Relaxed structures from a DFT study of CH2C(OH)CHCO adsorbed on Pt(111)

They can include metastable forms and reference structures, such as a clean host or a free molecule. Learned potentials proposed many of the starting structures, and made any amorphous part.

A slab (C4H4O2Pt76), relaxed in rev-vdW-DF2 with the first 38 atoms held:
86
Lattice="12.1874 0 0 -6.0937 10.5546 0 0 0 22.5" pbc="T T F"
Pt 0 0 6
Pt 4.811 0.555 6
Pt 9.622 1.111 6
Pt 2.245 1.667 6
Pt 7.056 2.222 6
Pt -0.321 2.777 6
Pt 4.49 3.333 6
Pt 9.301 3.889 6
Pt 1.924 4.444 6
Pt 6.735 5 6
Pt -0.641 5.555 6
Pt 4.169 6.111 6
Pt -3.207 6.666 6
Pt 1.604 7.222 6
Pt 6.414 7.777 6
Pt -0.962 8.333 6
Pt 3.849 8.888 6
Pt -3.528 9.444 6
Pt 1.283 9.999 6
Pt 3.207 0.37 8.283
Pt 8.018 0.926 8.283
Pt 0.641 1.481 8.283
Pt 5.452 2.037 8.283
Pt 10.263 2.592 8.283
Pt 2.886 3.148 8.283
Pt 7.697 3.703 8.283
Pt 0.321 4.259 8.283
Pt 5.132 4.814 8.283
Pt -2.245 5.37 8.283
Pt 2.566 5.925 8.283
Pt 7.377 6.481 8.283
Pt 0 7.036 8.283
Pt 4.811 7.592 8.283
Pt -2.566 8.147 8.283
Pt 2.245 8.703 8.283
Pt -5.132 9.258 8.283
Pt -0.321 9.814 8.283
Pt 4.49 10.369 8.283
Pt 1.613 0.181 10.538
Pt 11.223 1.292 10.534
Pt 8.668 2.408 10.531
Pt 1.295 2.956 10.532
Pt 6.096 3.524 10.525
Pt -1.276 4.079 10.529
Pt 3.53 4.629 10.53
Pt 8.352 5.197 10.538
Pt 0.967 5.74 10.532
Pt 5.777 6.305 10.535
Pt 3.21 7.417 10.531
Pt -4.158 7.969 10.536
Pt 5.449 9.082 10.534
Pt 6.41 0.729 10.601
Pt 3.872 1.825 10.572
Pt -1.585 6.881 10.567
Pt 0.636 8.522 10.57
Pt -1.898 9.628 10.609
Pt 2.851 10.186 10.589
Pt 0.002 0.021 12.835
Pt 9.643 1.137 12.849
Pt 2.229 1.691 12.83
Pt 7.093 2.303 12.787
Pt -0.311 2.787 12.828
Pt 4.5 3.39 12.822
Pt 9.324 3.915 12.831
Pt 1.937 4.448 12.831
Pt 6.749 5.04 12.83
Pt -0.629 5.541 12.82
Pt 4.192 6.13 12.829
Pt -3.197 6.684 12.836
Pt 1.651 7.191 12.807
Pt 6.429 7.798 12.83
Pt 3.884 8.897 12.836
Pt -3.537 9.455 12.828
Pt 4.783 0.638 12.986
Pt -0.948 8.305 13.002
Pt 1.317 9.993 12.96
C -0.286 8.456 14.877
C 0.703 9.612 14.959
C 4.78 0.613 15.12
C 6.181 0.338 15.265
H -1.988 10.347 15.386
H 7.887 1.166 15.549
H 4.474 1.586 15.517
H 1.574 9.364 15.583
O 6.935 1.337 15.726
O -0.594 7.746 15.796

A slab (C4H4O2Pt76), relaxed in rev-vdW-DF2 with the first 38 atoms held:
86
Lattice="12.1874 0 0 -6.0937 10.5546 0 0 0 22.5" pbc="T T F"
Pt 0 0 6
Pt 4.811 0.555 6
Pt 9.622 1.111 6
Pt 2.245 1.667 6
Pt 7.056 2.222 6
Pt -0.321 2.777 6
Pt 4.49 3.333 6
Pt 9.301 3.889 6
Pt 1.924 4.444 6
Pt 6.735 5 6
Pt -0.641 5.555 6
Pt 4.169 6.111 6
Pt -3.207 6.666 6
Pt 1.604 7.222 6
Pt 6.414 7.777 6
Pt -0.962 8.333 6
Pt 3.849 8.888 6
Pt -3.528 9.444 6
Pt 1.283 9.999 6
Pt 3.207 0.37 8.283
Pt 8.018 0.926 8.283
Pt 0.641 1.481 8.283
Pt 5.452 2.037 8.283
Pt 10.263 2.592 8.283
Pt 2.886 3.148 8.283
Pt 7.697 3.703 8.283
Pt 0.321 4.259 8.283
Pt 5.132 4.814 8.283
Pt -2.245 5.37 8.283
Pt 2.566 5.925 8.283
Pt 7.377 6.481 8.283
Pt 0 7.036 8.283
Pt 4.811 7.592 8.283
Pt -2.566 8.147 8.283
Pt 2.245 8.703 8.283
Pt -5.132 9.258 8.283
Pt -0.321 9.814 8.283
Pt 4.49 10.369 8.283
Pt 11.228 1.295 10.534
Pt 8.658 2.414 10.522
Pt -1.268 4.072 10.531
Pt 8.344 5.2 10.533
Pt 0.975 5.724 10.53
Pt 5.779 6.302 10.535
Pt -1.596 6.86 10.538
Pt 3.208 7.397 10.534
Pt 0.634 8.519 10.537
Pt 5.452 9.074 10.535
Pt 2.873 10.186 10.534
Pt 1.616 0.177 10.568
Pt 6.388 0.74 10.56
Pt 3.85 1.85 10.574
Pt 1.311 2.926 10.587
Pt 6.084 3.521 10.558
Pt 3.548 4.602 10.579
Pt -4.151 7.995 10.569
Pt -1.93 9.65 10.601
Pt 12.149 0.011 12.819
Pt 9.623 1.127 12.824
Pt 7.108 2.239 12.808
Pt -0.33 2.801 12.831
Pt 9.315 3.909 12.824
Pt 1.917 4.477 12.832
Pt 6.756 5.023 12.824
Pt -0.639 5.573 12.829
Pt 4.168 6.131 12.831
Pt -3.195 6.676 12.831
Pt 1.608 7.237 12.826
Pt 6.404 7.778 12.826
Pt -0.947 8.346 12.84
Pt 3.842 8.9 12.823
Pt 1.285 10.009 12.833
Pt 2.213 1.673 12.944
Pt 4.844 0.617 12.966
Pt 4.517 3.364 12.963
Pt -3.542 9.419 13.001
C 2.751 0.996 14.846
C 4.245 1.277 14.935
C 4.576 2.738 14.947
C -3.604 10.067 14.89
H 5.569 2.918 15.377
H 3.803 3.344 15.447
H 2.159 1.545 15.601
O 4.98 0.58 15.871
O -3.764 9.377 15.862
H -1.424 10.208 15.934

A slab (C4H4O2Pt76), relaxed in rev-vdW-DF2 with the first 38 atoms held:
86
Lattice="12.1874 0 0 -6.0937 10.5546 0 0 0 22.5" pbc="T T F"
Pt 0 0 6
Pt 4.811 0.555 6
Pt 9.622 1.111 6
Pt 2.245 1.667 6
Pt 7.056 2.222 6
Pt -0.321 2.777 6
Pt 4.49 3.333 6
Pt 9.301 3.889 6
Pt 1.924 4.444 6
Pt 6.735 5 6
Pt -0.641 5.555 6
Pt 4.169 6.111 6
Pt -3.207 6.666 6
Pt 1.604 7.222 6
Pt 6.414 7.777 6
Pt -0.962 8.333 6
Pt 3.849 8.888 6
Pt -3.528 9.444 6
Pt 1.283 9.999 6
Pt 3.207 0.37 8.283
Pt 8.018 0.926 8.283
Pt 0.641 1.481 8.283
Pt 5.452 2.037 8.283
Pt 10.263 2.592 8.283
Pt 2.886 3.148 8.283
Pt 7.697 3.703 8.283
Pt 0.321 4.259 8.283
Pt 5.132 4.814 8.283
Pt -2.245 5.37 8.283
Pt 2.566 5.925 8.283
Pt 7.377 6.481 8.283
Pt 0 7.036 8.283
Pt 4.811 7.592 8.283
Pt -2.566 8.147 8.283
Pt 2.245 8.703 8.283
Pt -5.132 9.258 8.283
Pt -0.321 9.814 8.283
Pt 4.49 10.369 8.283
Pt 1.598 0.18 10.53
Pt 11.22 1.3 10.537
Pt 3.855 1.839 10.525
Pt 8.665 2.407 10.538
Pt 1.285 2.972 10.535
Pt 6.1 3.508 10.534
Pt -1.27 4.095 10.535
Pt 3.531 4.624 10.533
Pt 8.351 5.192 10.535
Pt 5.776 6.295 10.531
Pt -4.173 7.965 10.534
Pt 6.438 0.717 10.566
Pt 0.985 5.775 10.578
Pt -1.585 6.878 10.575
Pt 3.207 7.413 10.558
Pt 0.645 8.512 10.579
Pt 5.418 9.074 10.574
Pt -1.91 9.611 10.566
Pt 2.877 10.17 10.598
Pt 0.001 0.016 12.83
Pt 4.79 0.601 12.818
Pt 9.632 1.133 12.832
Pt 2.245 1.676 12.824
Pt 7.065 2.245 12.834
Pt -0.311 2.787 12.828
Pt 4.497 3.338 12.829
Pt 9.313 3.902 12.829
Pt 1.933 4.444 12.836
Pt 6.754 5.004 12.825
Pt -0.627 5.557 12.836
Pt 4.207 6.076 12.811
Pt -3.199 6.672 12.833
Pt 6.438 7.777 12.826
Pt -3.546 9.464 12.826
Pt 1.245 10.026 12.942
Pt 1.655 7.221 12.956
Pt -0.992 8.33 13.003
Pt 3.887 8.871 12.969
C 1.916 8.078 14.911
C 3.355 8.504 14.945
C -0.488 8.793 14.904
C 0.952 9.241 14.858
H 4.012 7.729 15.363
H 3.498 9.464 15.468
H 1.158 10.028 15.605
H 2.154 6.381 15.825
O 1.509 7.116 15.825
O -1.244 8.764 15.829

A slab (C4H4O2Pt76), relaxed in rev-vdW-DF2 with the first 38 atoms held:
86
Lattice="12.1874 0 0 -6.0937 10.5546 0 0 0 22.5" pbc="T T F"
Pt 0 0 6
Pt 4.811 0.555 6
Pt 9.622 1.111 6
Pt 2.245 1.667 6
Pt 7.056 2.222 6
Pt -0.321 2.777 6
Pt 4.49 3.333 6
Pt 9.301 3.889 6
Pt 1.924 4.444 6
Pt 6.735 5 6
Pt -0.641 5.555 6
Pt 4.169 6.111 6
Pt -3.207 6.666 6
Pt 1.604 7.222 6
Pt 6.414 7.777 6
Pt -0.962 8.333 6
Pt 3.849 8.888 6
Pt -3.528 9.444 6
Pt 1.283 9.999 6
Pt 3.207 0.37 8.283
Pt 8.018 0.926 8.283
Pt 0.641 1.481 8.283
Pt 5.452 2.037 8.283
Pt 10.263 2.592 8.283
Pt 2.886 3.148 8.283
Pt 7.697 3.703 8.283
Pt 0.321 4.259 8.283
Pt 5.132 4.814 8.283
Pt -2.245 5.37 8.283
Pt 2.566 5.925 8.283
Pt 7.377 6.481 8.283
Pt 0 7.036 8.283
Pt 4.811 7.592 8.283
Pt -2.566 8.147 8.283
Pt 2.245 8.703 8.283
Pt -5.132 9.258 8.283
Pt -0.321 9.814 8.283
Pt 4.49 10.369 8.283
Pt 1.609 0.184 10.536
Pt 11.235 1.299 10.519
Pt 3.857 1.849 10.536
Pt 1.285 2.971 10.53
Pt 3.536 4.625 10.533
Pt 0.961 5.752 10.537
Pt 5.779 6.286 10.526
Pt -1.59 6.862 10.541
Pt 3.206 7.405 10.536
Pt -4.165 7.956 10.535
Pt 5.45 9.072 10.533
Pt -1.917 9.627 10.539
Pt 6.43 0.736 10.566
Pt 8.666 2.42 10.566
Pt 6.117 3.489 10.577
Pt -1.302 4.075 10.588
Pt 8.357 5.171 10.574
Pt 0.657 8.554 10.596
Pt 2.87 10.183 10.566
Pt 4.788 0.567 12.821
Pt 9.696 1.102 12.778
Pt 2.254 1.682 12.829
Pt -0.281 2.781 12.831
Pt 4.48 3.354 12.831
Pt 1.928 4.455 12.832
Pt 6.713 5.042 12.816
Pt -0.625 5.574 12.836
Pt 4.167 6.125 12.829
Pt -3.2 6.689 12.828
Pt 1.616 7.227 12.842
Pt 6.431 7.788 12.829
Pt -0.959 8.337 12.848
Pt 3.877 8.874 12.825
Pt -3.521 9.457 12.83
Pt -6.069 10.553 12.826
Pt 7.056 2.239 12.914
Pt 9.316 3.896 13.006
Pt 1.283 10.002 13.05
C 7.675 0.167 14.866
C 7.488 1.68 14.876
C 8.958 3.777 15.099
H 8.043 4.382 15.195
C 8.718 2.379 15.35
H 6.591 1.985 15.446
H -2.377 4.179 15.657
O 2.024 10.099 15.819
O 9.61 1.736 16.07
H 9.309 0.789 16.201

A slab (C4H4O2Pt76), relaxed in rev-vdW-DF2 with the first 38 atoms held:
86
Lattice="12.1874 0 0 -6.0937 10.5546 0 0 0 22.5" pbc="T T F"
Pt 0 0 6
Pt 4.811 0.555 6
Pt 9.622 1.111 6
Pt 2.245 1.667 6
Pt 7.056 2.222 6
Pt -0.321 2.777 6
Pt 4.49 3.333 6
Pt 9.301 3.889 6
Pt 1.924 4.444 6
Pt 6.735 5 6
Pt -0.641 5.555 6
Pt 4.169 6.111 6
Pt -3.207 6.666 6
Pt 1.604 7.222 6
Pt 6.414 7.777 6
Pt -0.962 8.333 6
Pt 3.849 8.888 6
Pt -3.528 9.444 6
Pt 1.283 9.999 6
Pt 3.207 0.37 8.283
Pt 8.018 0.926 8.283
Pt 0.641 1.481 8.283
Pt 5.452 2.037 8.283
Pt 10.263 2.592 8.283
Pt 2.886 3.148 8.283
Pt 7.697 3.703 8.283
Pt 0.321 4.259 8.283
Pt 5.132 4.814 8.283
Pt -2.245 5.37 8.283
Pt 2.566 5.925 8.283
Pt 7.377 6.481 8.283
Pt 0 7.036 8.283
Pt 4.811 7.592 8.283
Pt -2.566 8.147 8.283
Pt 2.245 8.703 8.283
Pt -5.132 9.258 8.283
Pt -0.321 9.814 8.283
Pt 4.49 10.369 8.283
Pt 1.599 0.175 10.533
Pt 11.21 1.282 10.523
Pt 1.287 2.949 10.529
Pt -1.287 4.062 10.519
Pt 3.524 4.624 10.516
Pt 8.338 5.179 10.532
Pt 0.957 5.733 10.53
Pt 5.767 6.288 10.53
Pt 3.204 7.406 10.529
Pt -4.174 7.957 10.534
Pt 5.431 9.071 10.536
Pt 6.418 0.745 10.592
Pt 3.863 1.82 10.576
Pt 8.64 2.396 10.569
Pt 6.104 3.493 10.575
Pt -1.594 6.875 10.576
Pt 0.642 8.531 10.56
Pt -1.909 9.635 10.583
Pt 2.837 10.173 10.595
Pt 9.678 1.091 12.825
Pt 2.212 1.668 12.835
Pt -0.316 2.753 12.827
Pt 4.445 3.408 12.801
Pt 9.331 3.898 12.817
Pt 1.916 4.427 12.836
Pt 6.716 5.034 12.828
Pt -0.625 5.468 12.831
Pt 4.163 6.124 12.835
Pt -3.259 6.634 12.839
Pt 1.628 7.181 12.801
Pt 6.395 7.782 12.831
Pt 3.848 8.875 12.848
Pt -3.561 9.428 12.812
Pt 6.092 10.544 12.833
Pt 4.756 0.636 12.928
Pt -0.996 8.144 12.859
Pt 7.122 2.273 12.975
Pt 1.294 10.002 12.979
C -0.064 9.958 14.479
O -0.547 8.829 14.841
C 5.388 0.606 15.012
C 7.447 2.126 15.077
H 8.121 1.278 15.23
C 6.057 1.87 15.252
H 7.821 3.067 15.495
H 4.518 0.425 15.653
O 5.233 2.8 15.761
H 5.699 3.656 15.845
